Relaxed structures from a DFT study of N on O's site next to a vacancy of O in InGaZnO4 (P2/m)

They can include metastable forms and reference structures, such as a clean host or a free molecule. Learned potentials proposed many of the starting structures, and made any amorphous part.

A periodic cell (Ga24In24NO94Zn24, net moment 1 μB), relaxed in HSE06:
167
Lattice="-6.6269 -7.6318 8.5523 -6.6422 7.5823 -8.6074 -3.3892 -9.5682 -8.6349" pbc="T T T"
O -9.966 -1.935 -14.94
Ga -8.368 -2.919 -14.741
O -13.311 -5.825 -12.807
O -6.709 -5.777 -12.805
O -8.364 -2.925 -12.802
O -10.011 -0.061 -12.795
O -10.003 -5.783 -12.674
O -11.654 -2.919 -12.684
O -8.315 2.817 -12.659
In -11.679 -4.839 -11.683
In -8.365 -4.824 -11.676
In -10.014 -1.965 -11.683
In -6.694 -1.961 -11.694
In -8.343 0.897 -11.671
O -11.698 -6.761 -10.678
O -6.71 -3.871 -10.69
O -8.363 -1.026 -10.682
O -8.359 -6.727 -10.559
O -10.01 -3.871 -10.562
Zn -11.677 -6.745 -8.695
Zn -5.036 -6.718 -8.709
Zn -6.687 -3.859 -8.701
Zn -8.341 -1.002 -8.7
Ga -13.365 -9.625 -8.629
Ga -6.719 -9.594 -8.607
Ga -8.368 -6.741 -8.613
Ga -10.022 -3.876 -8.623
Ga -5.025 -1 -8.604
Ga -6.677 1.849 -8.597
O -13.41 -7.735 -8.469
O -6.751 -7.705 -8.437
O -8.406 -4.851 -8.421
O -10.056 -1.993 -8.417
O -6.711 3.728 -8.403
O -9.968 -7.672 -8.324
O -11.623 -4.799 -8.325
O -4.981 -4.779 -8.317
O -6.631 -1.921 -8.299
O -8.28 0.931 -8.296
O -13.402 -9.607 -6.489
O -6.726 -9.579 -6.46
O -15.031 -6.762 -6.488
O -8.386 -6.752 -6.473
O -10.041 -3.899 -6.463
O -11.689 -1.055 -6.471
O -5.041 -1.009 -6.451
O -9.949 -9.548 -6.36
O -11.603 -6.7 -6.38
O -3.404 -3.866 -6.447
O -13.256 -3.847 -6.365
O -6.691 1.833 -6.438
O -8.324 4.696 -6.432
O -4.966 -6.669 -6.347
O -6.606 -3.819 -6.341
O -8.258 -0.963 -6.329
O -9.901 1.889 -6.338
O -4.953 4.767 -6.311
Ga -8.32 -10.515 -6.162
Ga -9.987 -7.665 -6.156
Ga -11.646 -4.816 -6.174
Ga -6.642 -1.933 -6.159
Zn -11.687 -10.516 -6.138
Zn -5.033 -10.517 -6.064
Zn -13.333 -7.668 -6.094
Zn -6.674 -7.653 -6.052
Ga -3.356 -7.638 -6.134
Zn -8.327 -4.813 -6.093
Ga -4.995 -4.792 -6.147
Zn -9.98 -1.958 -6.094
Ga -8.294 0.919 -6.141
Zn -3.35 -1.942 -6.029
Zn -4.995 0.915 -6.019
Zn -6.645 3.762 -6.022
O -10.032 -13.362 -4.215
O -11.646 -10.548 -4.175
O -8.347 -10.489 -4.212
O -10.001 -7.658 -4.213
O -11.653 -4.829 -4.226
O -4.997 -4.802 -4.202
O -13.288 -1.972 -4.21
O -6.646 -1.934 -4.214
O -8.299 0.924 -4.191
O -13.286 -7.669 -4.113
O -6.656 -7.635 -4.069
O -8.308 -4.804 -4.107
O -9.968 -1.934 -4.105
O -11.563 0.894 -4.06
O -3.324 -1.921 -4.045
O -4.978 0.93 -4.034
In -8.354 -12.431 -3.18
In -11.668 -12.449 -3.133
In -9.999 -9.575 -3.115
In -6.685 -9.558 -3.072
In -11.646 -6.722 -3.081
In -8.328 -6.7 -3.063
In -5.017 -6.693 -3.051
In -13.297 -3.871 -3.092
In -9.992 -3.864 -3.146
In -6.646 -3.851 -3.135
In -11.623 -1.012 -3.064
In -8.307 -0.979 -3.144
In -3.345 -3.834 -3.044
In -4.995 -0.987 -3.035
In -1.679 -0.975 -3.035
In -9.952 1.86 -3.039
In -6.641 1.869 -3.031
In -3.327 1.877 -3.024
O -11.675 -14.363 -2.148
O -6.725 -11.489 -2.107
O -8.366 -8.616 -2.084
O -3.369 -5.751 -2.054
O -10.002 -5.744 -2.068
O -11.632 -2.937 -2.078
O -5.035 -2.908 -2.066
O -8.384 -14.323 -2.024
O -10.005 -11.493 -2.025
O -11.654 -8.645 -2.005
O -13.301 -5.779 -1.99
O -6.671 -5.714 -1.954
O -8.319 -2.884 -2.045
O -6.691 -0.068 -2.039
O -5.016 -8.599 -1.949
O -1.674 -2.873 -1.923
O -9.923 -0.071 -1.929
O -3.334 -0.027 -1.914
Ga -8.255 -2.917 -0.184
Ga -8.376 -14.338 -0.077
Ga -10.011 -11.489 -0.073
Zn -6.692 -11.468 -0.122
Zn -8.329 -8.604 -0.096
Zn -9.956 -5.736 -0.068
Zn -3.36 -5.723 -0.062
Zn -11.617 -2.911 -0.087
Zn -5.061 -2.917 -0.056
Zn -6.631 -0.053 -0.054
Ga -5.037 -8.595 -0.003
Ga -6.68 -5.683 0.014
Ga -1.687 -2.878 0.022
O -8.406 -12.463 0.145
O -10.049 -9.613 0.131
O -11.686 -6.748 0.133
O -5.081 -6.714 0.196
O -1.715 -0.994 0.218
O -9.961 -15.263 0.254
O -6.629 -9.537 0.279
O -8.259 -6.672 0.313
O -3.292 -3.783 0.323
O -8.37 -1.088 0.333
O -11.579 -0.972 0.287
O -4.921 -0.956 0.338
N -6.754 -3.815 0.439
O -9.844 -3.749 0.386
O -8.267 -8.595 2.247
O -9.919 -5.719 2.235
O -6.68 -5.857 2.293
Zn -6.592 -3.861 2.437
Ga -9.949 -3.823 2.448
O -4.84 -2.809 2.393
Zn -8.331 -12.412 2.512
Ga -6.649 -9.549 2.451
Ga -8.301 -6.71 2.456
Ga -3.275 -3.809 2.484
Zn -4.96 -6.71 2.553
O -8.344 -6.72 4.405
In -6.638 -5.736 5.439
O -6.659 -7.64 6.503
Zn -6.638 -7.626 8.488

A periodic cell (Ga24In24NO94Zn24, charge +1), relaxed in HSE06:
167
Lattice="-6.6269 -7.6318 8.5523 -6.6422 7.5823 -8.6074 -3.3892 -9.5682 -8.6349" pbc="T T T"
O -10.037 -2.093 -14.83
Ga -8.38 -2.971 -14.733
O -9.943 -0.043 -12.921
O -13.331 -5.798 -12.831
O -6.698 -5.79 -12.782
O -8.342 -2.949 -12.787
O -8.303 2.777 -12.779
O -10.017 -5.784 -12.665
O -11.686 -2.942 -12.647
In -11.681 -4.849 -11.651
In -8.354 -4.843 -11.666
In -10.002 -1.989 -11.719
In -6.691 -1.976 -11.683
In -8.33 0.895 -11.7
O -11.728 -6.774 -10.664
O -6.707 -3.885 -10.663
O -8.364 -1.014 -10.723
O -8.358 -6.739 -10.556
O -10.006 -3.878 -10.562
Zn -4.954 -6.77 -8.65
Zn -11.656 -6.731 -8.693
Zn -13.302 -3.873 -8.692
Zn -6.688 -3.867 -8.676
Zn -8.335 -1.002 -8.719
Ga -13.38 -9.62 -8.604
Ga -6.715 -9.6 -8.625
Ga -8.35 -6.742 -8.616
Ga -9.999 -3.867 -8.622
Ga -5.047 -0.997 -8.611
Ga -6.686 1.85 -8.623
O -6.742 -7.721 -8.423
O -8.404 -4.859 -8.418
O -10.044 -1.986 -8.446
O -6.722 3.722 -8.431
O -9.958 -7.667 -8.315
O -11.599 -4.795 -8.302
O -4.991 -4.806 -8.263
O -6.639 -1.921 -8.317
O -8.284 0.932 -8.331
O -13.432 -7.679 -8.226
O -13.38 -9.695 -6.467
O -6.746 -9.623 -6.453
O -8.394 -6.732 -6.461
O -10.015 -3.855 -6.459
O -11.66 -1.015 -6.475
O -8.349 4.651 -6.453
O -9.956 -9.561 -6.358
O -11.542 -6.672 -6.36
O -13.196 -3.775 -6.373
O -3.455 -3.828 -6.434
O -5.071 -0.992 -6.447
O -6.705 1.836 -6.449
O -6.634 -3.793 -6.341
O -8.264 -0.951 -6.344
O -9.903 1.881 -6.329
O -4.933 4.725 -6.294
Ga -8.346 -10.54 -6.166
Ga -3.596 -7.796 -6.167
Ga -9.955 -7.68 -6.155
O -5.108 -6.667 -6.223
Ga -11.599 -4.784 -6.166
Zn -11.645 -10.594 -6.078
Zn -13.094 -7.82 -6.126
Zn -8.329 -4.798 -6.062
Ga -5.049 -4.792 -6.137
Ga -6.661 -1.92 -6.129
Ga -8.295 0.919 -6.138
Zn -5.101 -10.608 -6.026
Zn -6.757 -7.699 -6.041
Zn -9.967 -1.929 -6.047
Zn -3.371 -1.877 -6.046
Zn -5.004 0.935 -6.032
Zn -6.649 3.755 -6.018
O -8.355 -10.525 -4.212
O -13.314 -7.663 -4.214
O -9.998 -7.685 -4.216
O -11.642 -4.809 -4.232
O -5.018 -4.772 -4.196
O -13.291 -1.945 -4.215
O -6.666 -1.928 -4.187
O -8.297 0.911 -4.185
O -10.001 -13.381 -4.116
O -11.625 -10.547 -4.092
O -6.68 -7.672 -4.055
O -8.309 -4.788 -4.077
O -9.954 -1.909 -4.056
O -3.308 -1.91 -4.07
O -11.597 0.91 -4.086
O -4.967 0.943 -4.049
In -8.347 -12.425 -3.157
In -11.663 -12.465 -3.079
In -9.999 -9.588 -3.077
In -11.646 -6.72 -3.129
In -8.337 -6.707 -3.071
In -5.022 -6.688 -3.127
In -13.29 -3.867 -3.128
In -9.976 -3.845 -3.079
In -6.668 -3.833 -3.071
In -3.35 -3.831 -3.097
In -4.994 -0.978 -3.066
In -9.942 1.861 -3.125
In -6.691 -9.571 -3.041
In -11.628 -0.989 -3.05
In -8.31 -0.98 -3.045
In -1.674 -0.966 -3.026
In -6.637 1.872 -3.036
In -3.318 1.88 -3.028
O -11.668 -14.387 -2.098
O -6.74 -11.508 -2.054
O -8.373 -8.632 -2.075
O -10.017 -5.771 -2.101
O -3.36 -5.759 -2.127
O -11.659 -2.918 -2.094
O -5.013 -2.894 -2.077
O -6.666 -0.044 -2.052
O -8.333 -14.327 -2.025
O -11.676 -8.62 -2.017
O -4.973 -8.577 -1.999
O -13.31 -5.782 -2.039
O -6.659 -5.744 -1.97
O -1.68 -2.908 -1.972
O -9.965 -11.522 -1.936
O -8.315 -2.885 -1.948
O -9.971 0.014 -1.901
O -3.33 -0.028 -1.936
Ga -8.378 -14.354 -0.176
Zn -10.019 -17.12 -0.097
Zn -8.333 -8.609 -0.092
Zn -9.986 -5.756 -0.111
Zn -3.34 -5.734 -0.129
Zn -11.637 -2.912 -0.103
Zn -4.991 -2.883 -0.097
Zn -6.638 -0.035 -0.07
Ga -10.025 -11.504 -0.005
Ga -5.001 -8.591 -0.046
Ga -6.669 -5.75 -0.031
Ga -8.328 -2.902 -0.006
Ga -1.685 -2.884 -0.008
O -10.061 -9.609 0.15
O -11.706 -6.749 0.125
O -6.601 -9.508 0.25
O -5.051 -6.713 0.166
O -6.708 -3.87 0.187
O -8.366 -1.014 0.204
O -1.716 -1.007 0.18
O -8.271 -6.665 0.278
O -9.927 -3.822 0.281
O -3.288 -3.808 0.29
O -11.588 -0.978 0.322
O -4.93 -0.953 0.322
O -8.368 -12.524 0.377
N -9.853 -15.216 0.533
O -6.687 -5.775 2.148
O -8.343 -2.937 2.144
O -8.249 -8.57 2.218
O -9.91 -5.728 2.236
O -4.913 -2.852 2.285
Ga -8.294 -6.684 2.433
Zn -8.317 -12.145 2.474
Ga -6.611 -9.481 2.456
Zn -4.975 -6.673 2.526
Ga -9.942 -3.854 2.46
Zn -6.632 -3.842 2.525
Ga -3.306 -3.829 2.457
O -8.305 -6.704 4.38
In -6.645 -5.743 5.471
O -6.659 -7.626 6.535

A periodic cell (Ga24In24NO94Zn24, charge +2, net moment 1 μB), relaxed in HSE06:
167
Lattice="-6.6269 -7.6318 8.5523 -6.6422 7.5823 -8.6074 -3.3892 -9.5682 -8.6349" pbc="T T T"
O -9.973 -1.95 -14.958
O -6.682 -5.742 -12.819
O -8.341 -2.876 -12.825
O -10.013 -0.066 -12.811
O -10.006 -5.682 -12.711
O -8.291 2.793 -12.674
In -11.706 -4.77 -11.733
In -8.334 -4.752 -11.725
In -10.015 -1.957 -11.708
In -6.689 -1.94 -11.66
In -8.337 0.88 -11.697
O -11.755 -6.682 -10.74
O -6.708 -3.84 -10.663
O -8.369 -1.017 -10.678
O -8.276 -6.628 -10.642
O -10.013 -3.843 -10.574
O -6.7 1.848 -10.506
O -9.951 -7.726 -8.861
Zn -11.671 -6.761 -8.734
Ga -8.379 -6.744 -8.691
Zn -5.06 -6.708 -8.687
Zn -13.316 -3.903 -8.68
Zn -6.709 -3.84 -8.685
Zn -8.34 -0.999 -8.719
Zn -9.969 1.837 -8.695
Ga -10.015 -3.891 -8.633
Ga -11.659 -1.016 -8.594
Ga -6.686 1.851 -8.567
Zn -10.028 -9.593 -8.451
O -13.399 -7.737 -8.47
Ga -5.058 -0.991 -8.515
O -6.776 -7.707 -8.438
O -8.401 -4.867 -8.407
O -10.033 -1.997 -8.376
O -6.723 3.727 -8.353
O -11.603 -4.832 -8.317
O -5.031 -4.772 -8.24
O -6.667 -1.911 -8.199
O -8.273 0.91 -8.211
O -6.868 -9.643 -6.553
O -13.327 -9.651 -6.506
O -15.017 -6.8 -6.485
O -8.489 -6.816 -6.538
O -10.035 -3.927 -6.465
O -11.695 -1.025 -6.469
O -9.922 -9.534 -6.389
O -11.541 -6.767 -6.429
O -13.233 -3.867 -6.372
O -3.41 -3.887 -6.42
O -5.048 -0.995 -6.358
O -8.361 4.722 -6.431
O -5.007 -6.695 -6.327
O -6.679 1.852 -6.347
O -4.914 4.789 -6.327
Ga -14.97 -10.533 -6.225
Ga -3.373 -7.649 -6.15
Ga -11.626 -4.852 -6.178
O -6.631 -3.791 -6.22
O -9.875 1.898 -6.229
Zn -5.075 -10.491 -6.106
Zn -13.308 -7.71 -6.109
Zn -6.729 -7.687 -6.091
Zn -8.338 -4.845 -6.086
Ga -5.025 -4.805 -6.121
Zn -10.001 -1.981 -6.146
Ga -6.644 -1.917 -6.078
O -8.261 -0.954 -6.126
Ga -8.27 0.932 -6.089
Zn -6.642 3.813 -6.07
Zn -11.685 -10.551 -5.965
Zn -3.334 -1.944 -6.029
Ga -8.353 -10.524 -5.922
Ga -9.998 -7.677 -5.934
Zn -5.017 0.919 -5.907
O -6.747 -13.331 -4.231
O -11.656 -4.886 -4.227
O -5.007 -4.819 -4.184
O -13.282 -1.994 -4.226
O -10.061 -2.02 -4.152
O -9.977 -13.345 -4.106
O -8.384 -10.503 -4.085
O -5.056 -10.443 -4.108
O -13.262 -7.674 -4.117
O -10.003 -7.71 -4.092
O -6.696 -7.667 -4.089
O -8.309 -4.835 -4.087
O -11.593 0.909 -4.083
O -8.193 0.909 -4.05
O -11.594 -10.495 -4.041
O -3.269 -1.952 -4.049
O -6.605 -1.844 -4.038
O -5.117 0.85 -3.825
In -8.439 -1.071 -3.293
In -11.661 -12.44 -3.089
In -5.018 -6.71 -3.086
In -13.294 -3.89 -3.094
In -10.008 -3.907 -3.112
In -6.659 -3.869 -3.081
In -3.312 -3.883 -3.067
In -11.649 -1.02 -3.089
In -9.965 1.882 -3.102
In -3.294 1.914 -3.081
In -8.361 -12.443 -3.009
In -6.679 -9.536 -2.994
In -11.675 -6.728 -3.014
In -8.317 -6.71 -3.009
In -6.635 2.072 -2.996
In -10.015 -9.581 -2.894
In -4.835 -1.064 -2.938
O -11.677 -14.35 -2.12
O -6.709 -11.469 -2.059
O -10.013 -5.78 -2.055
O -3.354 -5.785 -2.061
O -4.99 -2.984 -2.074
O -11.654 -2.947 -2.083
O -8.357 -14.354 -1.975
O -8.348 -8.61 -1.998
O -8.33 -2.882 -2.029
O -9.923 -0.068 -2.032
O -3.197 0.032 -1.998
O -10.019 -11.506 -1.907
O -11.694 -8.624 -1.907
O -5 -8.589 -1.933
O -6.657 -5.764 -1.938
O -1.671 -2.885 -1.916
O -4.991 -0.891 -0.27
Zn -10.001 -5.775 -0.07
Zn -11.619 -2.906 -0.098
Ga -8.317 -2.921 -0.064
Zn -4.999 -2.869 -0.072
Ga -9.978 -0.037 -0.07
Ga -3.357 -0.013 -0.053
Ga -8.372 -14.351 -0.029
Ga -10.031 -11.502 0.036
Zn -8.331 -8.612 -0.011
Ga -6.662 -5.75 0.012
Ga -1.696 -2.876 0.021
N -8.312 -0.998 0.016
O -8.405 -12.472 0.181
O -10.075 -9.605 0.197
O -11.713 -6.747 0.197
O -5.043 -6.712 0.22
O -6.713 -3.872 0.167
O -1.755 -0.986 0.221
O -9.982 -15.256 0.269
O -6.61 -9.542 0.296
O -8.279 -6.654 0.336
O -9.903 -3.843 0.309
O -3.298 -3.816 0.35
O -11.571 -0.948 0.267
O -8.331 -2.853 2.135
O -8.246 -8.574 2.245
O -6.683 -5.732 2.155
O -4.935 -2.744 2.198
O -9.943 -5.726 2.334
Ga -6.632 -9.56 2.438
Ga -8.286 -6.674 2.442
Ga -9.93 -3.817 2.426
Zn -8.313 -12.439 2.502
Zn -4.978 -6.671 2.537
Zn -6.639 -3.799 2.545
Ga -3.313 -3.787 2.465
O -8.28 -6.682 4.372
In -8.246 -8.608 5.478
In -6.625 -5.723 5.509
O -6.64 -7.645 6.514
Zn -6.655 -7.627 8.498

A periodic cell (Ga24In24NO94Zn24, charge +3), relaxed in HSE06:
167
Lattice="-6.6269 -7.6318 8.5523 -6.6422 7.5823 -8.6074 -3.3892 -9.5682 -8.6349" pbc="T T T"
O -9.957 -1.83 -14.975
Ga -8.359 -2.867 -14.752
O -8.366 -2.877 -12.788
O -9.999 -5.777 -12.685
O -6.59 -5.843 -12.693
O -11.634 -2.882 -12.665
O -9.995 -0.064 -12.597
O -8.326 2.766 -12.591
In -11.681 -4.828 -11.706
In -8.349 -4.813 -11.708
In -6.699 -1.926 -11.642
In -10.006 -1.998 -11.547
In -8.318 0.913 -11.475
O -11.727 -6.766 -10.737
O -6.673 -3.896 -10.707
O -8.344 -6.737 -10.604
O -10.003 -3.912 -10.553
O -8.346 -1.042 -10.595
Ga -13.392 -9.582 -8.673
Zn -11.691 -6.732 -8.733
Zn -6.67 -3.877 -8.706
Ga -6.691 -9.573 -8.636
O -13.454 -7.671 -8.597
O -6.697 -7.663 -8.558
Ga -8.347 -6.726 -8.642
Ga -10.018 -3.897 -8.602
Ga -11.683 -1.037 -8.554
Zn -8.326 -1.028 -8.613
Ga -5.014 -1.017 -8.584
Ga -6.655 1.881 -8.537
O -9.962 -7.626 -8.358
Zn -4.986 -6.753 -8.391
O -8.387 -4.852 -8.434
O -4.974 -4.807 -8.354
O -10.065 -2.013 -8.418
Ga -15.035 -6.749 -8.34
O -11.627 -4.807 -8.341
O -6.606 -1.958 -8.292
O -8.268 0.938 -8.285
O -6.706 3.78 -8.334
O -6.715 -9.552 -6.51
O -13.405 -9.546 -6.535
O -8.354 -6.767 -6.499
O -10.041 -3.923 -6.475
O -3.377 -3.911 -6.456
O -11.684 -1.063 -6.463
O -6.688 1.867 -6.454
O -9.951 -9.522 -6.41
O -15.101 -6.809 -6.431
O -11.627 -6.712 -6.396
O -13.274 -3.889 -6.38
O -8.251 -0.986 -6.372
O -5.037 -1.041 -6.446
O -8.357 4.741 -6.354
O -4.897 -6.704 -6.319
O -6.581 -3.851 -6.324
O -9.881 1.911 -6.322
Zn -11.686 -10.484 -6.16
Ga -8.329 -10.478 -6.212
Ga -9.987 -7.651 -6.199
Ga -11.647 -4.829 -6.162
Ga -6.636 -1.96 -6.156
Ga -8.268 0.905 -6.178
O -4.889 4.808 -6.215
Zn -5.012 -10.467 -6.066
Zn -8.32 -4.821 -6.1
Ga -4.974 -4.781 -6.085
Zn -9.967 -1.985 -6.074
Zn -5.005 0.9 -6.095
Zn -13.292 -7.682 -5.98
Zn -6.69 -7.667 -6.003
Zn -3.344 -1.962 -6.049
Zn -6.633 3.809 -6.045
Ga -3.366 -7.664 -5.804
O -8.339 -10.428 -4.257
O -13.301 -2.029 -4.258
O -6.799 -13.429 -4.152
O -11.654 -10.413 -4.164
O -10.001 -7.627 -4.248
O -11.645 -4.835 -4.218
O -4.984 -4.832 -4.168
O -6.662 -1.965 -4.207
O -8.233 0.857 -4.239
O -10.024 -13.34 -4.082
O -6.619 -7.629 -4.057
O -8.304 -4.8 -4.111
O -9.92 -1.969 -4.091
O -3.347 -1.969 -4.053
O -11.453 0.886 -4.103
O -5.06 0.87 -4.108
O -13.323 -7.625 -4.043
In -11.634 -12.296 -3.221
In -8.389 -12.302 -3.22
In -9.817 1.777 -3.198
In -9.998 -9.492 -3.118
In -6.672 -9.539 -3.055
In -11.642 -6.701 -3.064
In -8.341 -6.704 -3.131
In -13.288 -3.878 -3.092
In -9.969 -3.879 -3.091
In -6.664 -3.848 -3.132
In -11.6 -1.064 -3.125
In -8.289 -1.034 -3.057
In -5.022 -1.025 -3.061
In -1.708 -1.039 -3.06
In -3.483 1.794 -3.132
In -6.648 1.864 -3.063
In -5.017 -6.693 -2.973
In -3.352 -3.852 -3.002
O -6.745 -11.496 -2.125
O -10.002 -11.416 -2.05
O -8.349 -8.583 -2.076
O -9.976 -5.778 -2.069
O -11.633 -2.946 -2.091
O -6.671 -0.054 -2.054
O -11.644 -8.607 -1.976
O -6.685 -5.73 -1.987
O -3.396 -5.737 -1.962
O -5.053 -2.928 -2.04
O -9.945 -0.042 -1.98
O -5.041 -8.59 -1.88
O -13.267 -5.743 -1.92
O -8.288 -2.928 -1.936
O -1.683 -2.897 -1.909
O -3.356 -0.024 -1.946
O -9.894 -14.451 -1.756
N -9.93 -15.121 -0.441
Ga -10.002 -11.519 -0.096
Zn -6.685 -11.479 -0.119
Zn -8.338 -8.604 -0.089
Zn -9.972 -5.742 -0.092
Ga -6.675 -5.732 -0.133
Zn -11.624 -2.876 -0.114
Zn -4.993 -2.869 -0.07
Zn -6.639 -0.013 -0.075
Zn -3.339 -5.701 0.008
Ga -8.328 -2.888 -0.007
Ga -1.668 -2.836 0.025
O -8.385 -12.494 0.053
O -10.031 -9.638 0.152
O -11.668 -6.758 0.189
O -8.382 -1.006 0.198
O -1.672 -0.955 0.186
O -6.65 -9.546 0.315
O -5.119 -6.688 0.284
O -6.714 -3.909 0.299
O -9.922 -3.806 0.325
O -11.606 -0.942 0.278
O -4.912 -0.934 0.321
O -8.214 -6.626 0.383
O -3.276 -3.749 0.367
O -8.345 -2.876 2.2
O -8.274 -8.568 2.267
O -9.924 -5.696 2.28
O -4.92 -2.807 2.337
Ga -6.661 -9.572 2.429
Ga -8.329 -6.692 2.428
Ga -9.925 -3.821 2.446
Zn -4.952 -6.697 2.471
Zn -6.64 -3.811 2.504
Ga -3.308 -3.782 2.471
Zn -8.326 -12.388 2.625
O -6.71 -5.795 2.63
O -8.473 -6.717 4.442
In -6.644 -5.887 5.053
O -6.658 -7.731 6.315
Zn -6.61 -7.55 8.283

A periodic cell (Ga24In24NO94Zn24, charge +4, net moment 1 μB), relaxed in HSE06:
167
Lattice="-6.6269 -7.6318 8.5523 -6.6422 7.5823 -8.6074 -3.3892 -9.5682 -8.6349" pbc="T T T"
O -9.964 -1.806 -15.048
Ga -8.362 -2.862 -14.747
O -8.388 -2.855 -12.804
O -10.005 -5.777 -12.692
O -6.595 -5.84 -12.682
O -11.625 -2.871 -12.678
O -10.005 -0.058 -12.599
O -8.339 2.783 -12.576
In -11.677 -4.823 -11.71
In -8.362 -4.807 -11.718
In -6.708 -1.907 -11.643
In -10.008 -1.994 -11.536
In -8.319 0.923 -11.467
O -11.728 -6.761 -10.736
O -6.712 -3.861 -10.729
O -8.357 -6.737 -10.608
O -10.008 -3.911 -10.553
O -8.353 -1.03 -10.593
Ga -13.378 -9.584 -8.665
Zn -11.659 -6.717 -8.737
Ga -8.346 -6.725 -8.652
O -4.939 -4.874 -8.66
Zn -6.651 -3.895 -8.721
O -13.415 -7.671 -8.58
O -6.69 -7.68 -8.59
Ga -10.013 -3.894 -8.598
Zn -8.323 -1.036 -8.61
Ga -5.012 -1.022 -8.588
Ga -11.683 -1.042 -8.542
Ga -6.657 1.875 -8.53
O -9.952 -7.632 -8.362
Zn -5.018 -6.759 -8.434
O -8.381 -4.853 -8.437
O -10.065 -2.013 -8.417
Ga -14.913 -6.685 -8.258
O -11.629 -4.794 -8.335
O -6.601 -1.973 -8.293
O -8.268 0.928 -8.278
O -6.709 3.775 -8.322
O -13.409 -9.542 -6.54
O -6.719 -9.548 -6.53
O -8.338 -6.772 -6.514
O -3.422 -3.952 -6.507
O -10.032 -3.924 -6.472
O -11.685 -1.068 -6.454
O -5.031 -1.053 -6.451
O -9.958 -9.515 -6.413
O -15.082 -6.792 -6.392
O -11.616 -6.701 -6.396
O -4.863 -6.694 -6.396
O -13.278 -3.876 -6.35
O -6.533 -3.894 -6.385
O -8.244 -1.002 -6.37
O -6.693 1.86 -6.45
O -8.368 4.739 -6.366
O -9.886 1.9 -6.321
Zn -11.686 -10.484 -6.161
Ga -8.339 -10.473 -6.225
Ga -9.979 -7.645 -6.203
Ga -11.646 -4.819 -6.154
Ga -6.627 -1.982 -6.176
Ga -8.268 0.891 -6.175
O -4.892 4.815 -6.222
Zn -5.026 -10.468 -6.061
Zn -8.309 -4.825 -6.111
Zn -9.965 -1.988 -6.062
Zn -3.351 -1.985 -6.056
Zn -5.012 0.891 -6.102
Zn -13.255 -7.691 -5.955
Zn -6.686 -7.673 -6.003
Ga -4.968 -4.806 -5.983
Zn -6.637 3.804 -6.047
Ga -3.354 -7.663 -5.797
O -8.328 -10.396 -4.279
O -9.997 -7.612 -4.253
O -6.795 -13.438 -4.158
O -11.657 -10.394 -4.167
O -11.65 -4.824 -4.209
O -13.307 -1.994 -4.225
O -6.666 -1.995 -4.225
O -8.248 0.853 -4.236
O -6.6 -7.612 -4.067
O -8.297 -4.791 -4.122
O -4.983 -4.848 -4.122
O -9.937 -1.96 -4.079
O -3.35 -1.993 -4.055
O -11.463 0.88 -4.091
O -5.077 0.86 -4.115
O -10.058 -13.386 -4.007
O -13.321 -7.61 -4.032
In -8.369 -12.276 -3.289
In -11.657 -12.256 -3.205
In -9.825 1.778 -3.184
In -9.992 -9.475 -3.13
In -6.666 -9.527 -3.065
In -11.639 -6.69 -3.052
In -8.339 -6.695 -3.141
In -13.289 -3.869 -3.081
In -9.975 -3.872 -3.094
In -6.678 -3.849 -3.102
In -11.612 -1.049 -3.085
In -8.295 -1.037 -3.07
In -5.034 -1.037 -3.083
In -3.512 1.792 -3.14
In -6.66 1.86 -3.068
In -3.351 -3.848 -2.957
In -1.725 -1.041 -3.04
In -5.016 -6.703 -2.931
O -6.738 -11.486 -2.148
O -9.952 -11.41 -2.097
O -8.341 -8.571 -2.085
O -9.97 -5.766 -2.069
O -11.64 -2.935 -2.074
O -6.679 -0.066 -2.062
O -11.639 -8.604 -1.977
O -6.694 -5.733 -1.976
O -5.064 -2.926 -2.034
O -9.949 -0.036 -1.967
O -5.042 -8.596 -1.872
O -13.268 -5.735 -1.913
O -3.394 -5.74 -1.941
O -8.296 -2.925 -1.931
O -1.685 -2.892 -1.885
O -3.378 -0.037 -1.949
O -9.533 -14.619 -1.721
N -9.806 -15.039 -0.492
Ga -9.993 -11.519 -0.137
Zn -6.664 -11.451 -0.148
Zn -8.339 -8.61 -0.1
Zn -9.978 -5.742 -0.095
Ga -6.686 -5.74 -0.125
Zn -11.621 -2.89 -0.098
Zn -5.014 -2.883 -0.07
Zn -6.647 -0.017 -0.084
Zn -3.342 -5.715 0.029
Ga -8.332 -2.894 -0.005
Ga -3.329 -0.022 -0.008
O -8.36 -12.464 0.06
O -10.028 -9.65 0.143
Ga -1.682 -2.859 0.052
O -11.668 -6.763 0.19
O -8.381 -1.015 0.209
O -1.699 -0.97 0.192
O -6.653 -9.54 0.32
O -5.13 -6.693 0.293
O -6.724 -3.919 0.314
O -9.92 -3.81 0.338
O -4.929 -0.954 0.333
O -11.605 -0.933 0.27
O -8.223 -6.633 0.393
O -3.302 -3.756 0.38
O -8.346 -2.878 2.224
O -8.284 -8.582 2.274
O -9.934 -5.696 2.291
Ga -6.664 -9.565 2.449
Ga -8.353 -6.707 2.414
O -4.939 -2.813 2.391
Zn -4.947 -6.709 2.472
Ga -9.929 -3.821 2.457
Zn -6.656 -3.816 2.522
Ga -3.318 -3.792 2.472
Zn -8.339 -12.349 2.649
O -6.724 -5.808 2.652
O -8.503 -6.735 4.446
In -6.67 -5.913 4.969
O -6.69 -7.671 6.368
Zn -6.645 -7.652 8.34
